Relaxed point defects in ScAl3N4 (Cm)

Each is one defect in a periodic cell, named by the atoms that it adds and removes. Nearby atoms may have rearranged, and its site needn't be the most stable one. Unless it was free, the lattice is the bulk crystal's, which may come from another functional.

One interstitial P atom (Al27N36PSc9, charge +3), loosely relaxed in r2SCAN:
73
Lattice="0 -9.6155 0 8.8607 0 4.8887 -8.4851 -4.8078 4.9062" pbc="T T T"
Sc 0.082 -3.214 0.057
N -0.43 -8.025 1.039
N 0.056 -4.859 1.233
N 0.06 -1.565 1.236
N 2.388 -6.672 1.321
Al 1.166 -8.025 2.021
Al 1.735 -4.841 2.059
Al 1.738 -1.588 2.061
Al -1.392 -4.814 2.442
Al -1.391 -1.611 2.443
Al -1.558 -8.021 2.574
N 4.244 -8.02 3.116
N -1.298 -3.212 3.423
N -1.33 -9.637 3.464
N -1.33 -6.403 3.462
N 4.604 -4.793 3.453
N 4.601 -1.634 3.455
N -4.615 -3.213 3.743
N 1.242 -11.197 3.875
N -4.582 -9.651 3.917
N 6.907 -9.594 3.868
N 1.094 -8.021 3.854
N -4.581 -6.388 3.916
N 6.912 -6.44 3.871
N 1.241 -4.842 3.874
N 7.131 -3.209 3.937
Al -5.505 -11.248 4.252
Al -5.506 -4.793 4.257
Al 0.288 -9.637 4.439
Al -5.441 -8.02 4.423
Al 0.288 -6.402 4.436
Al 0.341 -3.213 4.365
Al 6.173 -4.706 4.532
Al 6.171 -1.713 4.53
Sc 2.975 -8.021 4.815
Sc -2.818 -12.826 4.915
Al 6.67 -8.018 4.915
Sc 3.075 -4.83 4.852
Sc 3.075 -1.593 4.854
Sc -2.759 -9.643 4.956
Sc -2.759 -6.396 4.955
N 3.167 -3.213 6.024
N -2.471 -11.238 6.126
N 3.131 -9.593 6.058
N -2.634 -8.019 6.143
N 3.131 -6.446 6.056
N -2.478 -4.8 6.126
N -6.092 -14.175 6.225
N 0.013 -6.446 6.349
N 0.082 -3.211 6.294
N 0.017 -9.591 6.351
N -5.803 -8.022 6.378
N 5.771 -4.823 6.374
N 5.773 -1.599 6.373
P -4.959 -12.824 6.454
N 5.668 -8.019 6.468
Al -0.768 -11.237 6.846
Al -0.774 -4.8 6.841
Al 4.771 -9.64 6.948
Al -0.94 -8.02 6.95
Al 4.769 -6.399 6.948
Al 4.83 -3.211 6.868
Al 1.713 -9.578 7.248
Al 1.711 -6.463 7.246
Al 1.755 -3.214 7.203
Al -4.058 -8.021 7.317
Al -3.248 -11.206 7.745
Al -3.256 -4.836 7.744
N 1.74 -11.216 8.198
N 1.741 -4.826 8.198
N 1.815 -8.019 8.311
Sc 0.384 -11.143 9.711
Sc 0.379 -4.903 9.704

One interstitial P atom (Al27N36PSc9, charge +5), loosely relaxed in r2SCAN:
73
Lattice="0 -9.6155 0 8.8607 0 4.8887 -8.4851 -4.8078 4.9062" pbc="T T T"
N 0.022 -8.318 0.98
N 0.019 -1.279 0.981
Sc -1.857 -9.61 1.086
N 0.074 -4.799 1.14
Al 1.751 -4.798 1.99
Al 2.456 -7.964 2.261
Al 2.459 -1.634 2.263
Al -1.319 -4.8 2.352
Al -0.37 -7.967 2.79
Al -0.369 -1.634 2.791
N 4.238 -7.971 3.155
N 4.237 -1.626 3.154
N -1.037 -9.608 3.336
N -1.073 -6.394 3.377
N 4.543 -4.798 3.379
N -1.072 -3.208 3.38
N 6.579 -9.605 3.75
N -4.562 -9.606 3.829
N 1.272 -7.971 3.809
N 1.273 -1.63 3.809
N -4.492 -12.788 3.858
N -4.493 -6.425 3.857
N 1.382 -4.8 3.886
Al 5.91 -7.842 4.223
Al 5.909 -1.755 4.218
Al -5.267 -4.799 4.316
Al -5.447 -11.2 4.396
Al -5.448 -8.013 4.396
Al 6.139 -4.798 4.386
Al 0.46 -6.274 4.532
Al 0.461 -3.326 4.534
Al 0.598 -9.608 4.632
Sc -2.636 -9.608 4.707
Sc -2.623 -6.431 4.783
Sc -2.622 -3.168 4.785
Sc 8.794 -6.474 4.898
Sc 3.153 -4.801 4.92
Sc 8.794 -3.122 4.897
Sc 3.132 -7.933 5.018
Sc 3.134 -1.668 5.022
P -7.622 -14.415 5.373
N -2.609 -11.176 5.992
N 5.382 -11.127 6.048
N 2.792 -9.608 6.039
N 5.384 -8.088 6.05
N -2.609 -8.039 5.991
N -2.569 -4.801 5.966
N -6.103 -4.799 6.137
N 3.036 -6.341 6.214
N 3.036 -3.261 6.217
N -5.758 -11.159 6.294
N -5.757 -8.053 6.295
N 5.771 -4.799 6.33
N -0.052 -9.606 6.387
N -0.003 -6.384 6.402
N -0.004 -3.214 6.404
Al -0.978 -11.202 6.9
Al 4.455 -9.606 6.884
Al -0.978 -8.01 6.899
Al 4.807 -6.408 6.896
Al -0.934 -4.8 6.926
Al 4.808 -3.192 6.898
Al -4.029 -11.069 7.142
Al -4.028 -8.146 7.141
Al 1.631 -12.801 7.412
Al 1.562 -9.607 7.408
Al 1.632 -6.414 7.41
Al -3.526 -4.797 7.476
N 1.75 -11.211 8.375
N 1.749 -8.003 8.374
N -1.503 -11.211 8.735
N -1.502 -8 8.734
N 1.678 -4.8 8.651

One interstitial P atom (Al27N36PSc9, charge -2, atomic moments summing to 0.5 μB), loosely relaxed in r2SCAN:
73
Lattice="0 -9.6155 0 8.8607 0 4.8887 -8.4851 -4.8078 4.9062" pbc="T T T"
Sc 0.233 -9.613 0.19
N -0.172 -7.866 1.222
N -0.168 -1.748 1.223
N -0.02 -4.806 1.272
P 2.443 -9.61 1.539
N 2.619 -6.361 1.48
N 2.621 -3.248 1.48
Al 1.444 -7.748 2.128
Al 1.67 -4.804 2.069
Al 1.447 -1.861 2.128
Al -1.477 -4.805 2.45
Al -1.519 -11.251 2.459
Al -1.52 -7.977 2.459
N -1.356 -9.613 3.404
N 4.652 -8 3.435
N 4.452 -4.805 3.396
N 4.652 -1.611 3.435
N -1.442 -6.391 3.491
N -1.442 -3.22 3.492
N -4.66 -12.75 3.72
N -4.66 -6.475 3.72
N -4.566 -9.612 3.888
N 1.078 -7.941 3.95
N 7.007 -6.369 3.869
N 1.126 -4.806 3.919
N 7.006 -3.242 3.869
N 1.079 -11.286 3.95
N 7.114 -9.615 3.968
Al -5.456 -4.806 4.171
Al -5.488 -11.201 4.397
Al 0.255 -9.614 4.393
Al -5.488 -8.024 4.396
Al 6.071 -4.806 4.39
Al 6.223 -8.006 4.483
Al 0.181 -6.382 4.51
Al 0.182 -3.23 4.51
Al 6.222 -1.606 4.483
Sc 3.038 -8.063 4.725
Sc 3.039 -1.548 4.726
Sc -2.756 -9.613 4.908
Sc 2.987 -4.805 4.868
Sc -2.931 -6.27 5.005
Sc -2.931 -3.339 5.007
N -4.446 -4.805 5.852
N 3.071 -9.613 6.043
N 3.127 -6.471 5.976
N 3.125 -3.141 5.978
N -2.702 -11.244 6.098
N -2.702 -7.981 6.097
N -2.078 -4.805 6.151
N 5.708 -11.195 6.348
N -0.099 -9.614 6.33
N 5.708 -8.031 6.347
N 5.704 -4.806 6.308
N 0.07 -12.72 6.409
N 0.071 -6.506 6.408
Al 4.776 -6.448 6.842
Al 4.777 -3.164 6.843
Al -1.002 -11.232 6.918
Al 4.745 -9.613 6.906
Al -1.002 -7.994 6.917
Al -0.559 -4.806 7.103
Al 1.762 -12.734 7.24
Al 1.641 -9.613 7.235
Al 1.763 -6.494 7.24
Al -4.1 -11.237 7.312
Al -4.1 -7.989 7.312
Al -3.449 -4.805 7.414
N 1.702 -4.806 8.095
N 1.78 -11.17 8.294
N 1.78 -8.057 8.293
Sc 0.318 -11.158 9.756
Sc 0.316 -8.07 9.755

One interstitial P atom (Al27N36PSc9, atomic moments summing to 0.6 μB), loosely relaxed in r2SCAN:
73
Lattice="0 -9.6155 0 8.8607 0 4.8887 -8.4851 -4.8078 4.9062" pbc="T T T"
N -0.176 -7.903 1.168
N -0.012 -1.63 1.228
N 0.037 -4.803 1.265
N 2.652 -3.302 1.463
P 3.129 -0.384 1.895
Al 1.523 -7.844 1.957
Al 1.725 -4.857 2.068
Al 1.533 -1.913 2.2
Al -1.428 -4.823 2.416
Al -1.414 -11.223 2.451
Al -1.473 -7.996 2.455
N -1.303 -9.611 3.423
N 4.499 -4.815 3.411
N -1.336 -3.227 3.433
N 4.689 -7.945 3.488
N -1.362 -6.407 3.465
N 4.701 -1.685 3.51
N 1.196 -8.027 3.815
N -4.533 -3.178 3.802
N -4.546 -9.602 3.883
N 6.993 -9.619 3.87
N -4.619 -6.361 3.851
N 1.211 -4.84 3.919
N 1.102 -1.698 3.988
Al -5.551 -4.723 4.077
Al -5.441 -11.218 4.405
Al 0.303 -9.637 4.409
Al -5.459 -8.01 4.409
Al 0.285 -6.441 4.417
Al 6.122 -4.801 4.398
Al 6.249 -7.927 4.543
Al 0.252 -3.268 4.474
Al 6.247 -1.681 4.534
Sc 3.086 -8.04 4.769
Sc 3.063 -1.574 4.766
Sc -8.376 -14.391 4.949
Sc -2.734 -9.6 4.9
Sc -8.455 -8.04 4.903
Sc 3.061 -4.809 4.898
Sc -2.76 -3.233 4.922
Sc -2.805 -6.344 4.964
N -6.342 -14.005 5.719
N 3.12 -9.621 6.042
N 3.143 -6.468 6.04
N 3.156 -3.148 6.041
N -2.666 -11.214 6.101
N -2.663 -7.996 6.12
N -2.313 -4.782 6.111
N -0.034 -9.612 6.333
N 0.026 -6.497 6.322
N 5.737 -4.811 6.317
N 0.005 -12.76 6.359
N -5.813 -11.207 6.366
N 5.785 -11.201 6.384
N 5.729 -8.013 6.393
Al -0.974 -11.207 6.914
Al 4.79 -9.617 6.913
Al -0.963 -8.023 6.928
Al 4.797 -6.423 6.902
Al 4.834 -3.171 6.873
Al -0.668 -4.818 6.962
Al 1.702 -12.734 7.192
Al 1.7 -9.618 7.246
Al 1.708 -6.491 7.205
Al -4.065 -11.227 7.315
Al -4.067 -8.022 7.322
Al -3.272 -4.796 7.662
N 1.651 -4.807 8.045
N 1.822 -11.204 8.282
N 1.812 -8.034 8.285
N -1.425 -11.164 8.773
N -1.387 -8.054 8.803
Sc 0.362 -11.14 9.744

One interstitial P atom (Al27N36PSc9, charge +2, atomic moments summing to 0.6 μB), loosely relaxed in r2SCAN:
73
Lattice="0 -9.6155 0 8.8607 0 4.8887 -8.4851 -4.8078 4.9062" pbc="T T T"
Sc 0.053 -6.534 0.043
Sc 0.053 -3.071 0.039
N 0.045 -4.804 1.134
N 0.021 -8.216 1.452
N 0.022 -1.397 1.456
Al 1.717 -4.805 1.99
Al 1.963 -7.995 2.16
Al 1.963 -1.617 2.16
Al -1.667 -7.852 2.288
Al -1.667 -1.758 2.288
P 0.037 -9.613 2.417
Al -1.355 -4.805 2.368
N -1.507 -9.613 3.054
N 4.517 -7.986 3.287
N 4.518 -1.625 3.286
N -1.28 -6.418 3.37
N 4.537 -4.806 3.402
N -1.281 -3.192 3.371
N 1.199 -4.805 3.826
N -4.501 -9.613 3.858
N -4.509 -6.409 3.891
N -4.509 -3.201 3.891
N 1.463 -7.893 4.008
N 1.463 -1.718 4.008
Al 6.126 -7.986 4.274
Al 6.127 -1.623 4.273
Al -5.414 -11.219 4.396
Al -5.414 -8.008 4.396
Al 0.368 -6.411 4.401
Al -5.417 -4.805 4.41
Al 6.173 -4.805 4.404
Al 0.368 -3.2 4.401
Al 0.99 -9.613 4.697
Sc 3.02 -4.806 4.833
Sc -2.693 -12.81 4.892
Sc -2.619 -9.615 4.853
Sc -2.693 -6.418 4.892
Sc 3.299 -7.924 4.957
Sc 3.299 -1.688 4.957
N 2.993 -9.614 6.048
N -2.611 -11.178 6.087
N -2.611 -8.052 6.086
N 3.116 -6.331 6.128
N -2.623 -4.807 6.056
N 3.118 -3.28 6.128
N 5.591 -7.967 6.203
N 5.592 -1.643 6.202
N -5.806 -11.204 6.319
N 0.023 -9.614 6.338
N -5.805 -8.022 6.319
N -0.026 -6.41 6.317
N -5.742 -4.805 6.342
N 5.792 -4.805 6.334
N -0.025 -3.202 6.317
Al -0.924 -11.211 6.921
Al 4.738 -9.613 6.892
Al -0.924 -8.017 6.921
Al 4.765 -6.319 6.928
Al -0.954 -4.806 6.852
Al 4.767 -3.291 6.928
Al -4.058 -11.167 7.245
Al -4.057 -8.06 7.245
Al -4.022 -4.805 7.247
Al 1.682 -6.413 7.277
Al 1.684 -3.2 7.275
Al 1.684 -9.615 7.376
N 1.812 -11.225 8.322
N 1.813 -8.005 8.321
N 1.855 -4.804 8.265
N -1.516 -4.803 8.695
N -1.388 -11.218 8.792
N -1.39 -8.008 8.79
Sc 0.332 -4.81 9.53

One interstitial P atom (Al27N36PSc9, charge +4, atomic moments summing to 0.7 μB), loosely relaxed in r2SCAN:
73
Lattice="0 -9.6155 0 8.8607 0 4.8887 -8.4851 -4.8078 4.9062" pbc="T T T"
P 0.859 -9.607 0.482
N 0.067 -8.302 1.014
N 0.066 -1.296 1.015
N 0.07 -4.799 1.138
Sc -1.862 -9.607 1.168
Al 1.75 -4.799 1.983
Al 2.46 -7.962 2.267
Al 2.461 -1.635 2.267
Al -1.318 -4.8 2.356
Al -0.334 -7.973 2.813
Al -0.333 -1.627 2.813
N 4.239 -7.97 3.129
N 4.239 -1.628 3.13
N -0.963 -9.608 3.392
N -1.061 -6.397 3.379
N 4.547 -4.799 3.367
N -1.061 -3.204 3.379
N 6.562 -9.605 3.723
N -4.501 -12.789 3.85
N -4.609 -9.606 3.836
N 1.299 -7.958 3.83
N -4.502 -6.423 3.849
N 1.3 -1.642 3.83
N 1.378 -4.799 3.879
Al 5.913 -7.852 4.22
Al 5.913 -1.744 4.219
Al -5.274 -4.799 4.324
Al -5.462 -11.203 4.395
Al -5.462 -8.01 4.395
Al 6.135 -4.798 4.383
Al 0.477 -6.278 4.542
Al 0.477 -3.321 4.542
Sc -2.647 -9.608 4.644
Al 0.647 -9.607 4.661
Sc -2.624 -6.436 4.768
Sc -2.623 -3.163 4.77
Sc 8.781 -6.483 4.905
Sc 3.148 -4.8 4.907
Sc 8.783 -3.115 4.905
Sc 3.181 -7.929 5.039
Sc 3.181 -1.673 5.041
N -2.577 -4.801 5.94
N -2.607 -11.164 5.968
N 2.795 -9.609 6.043
N -2.607 -8.051 5.966
N 5.297 -8.035 5.996
N 5.299 -1.563 5.995
N -6.088 -4.799 6.139
N 2.998 -6.318 6.215
N 3 -3.284 6.218
N -5.758 -11.156 6.293
N -5.757 -8.056 6.294
N 5.764 -4.799 6.334
N -0.019 -12.831 6.403
N -0.037 -9.606 6.407
N -0.018 -6.383 6.403
Al -0.983 -11.193 6.892
Al 4.516 -9.607 6.887
Al -0.983 -8.02 6.892
Al 4.779 -6.4 6.881
Al -0.953 -4.8 6.923
Al 4.78 -3.197 6.882
Al -4.023 -11.071 7.129
Al -4.022 -8.144 7.128
Al 1.611 -12.808 7.417
Al 1.579 -9.607 7.42
Al 1.612 -6.407 7.416
Al -3.528 -4.799 7.461
N 1.735 -11.221 8.381
N 1.735 -7.994 8.381
N -1.504 -11.211 8.727
N -1.504 -8 8.727
N 1.664 -4.8 8.658
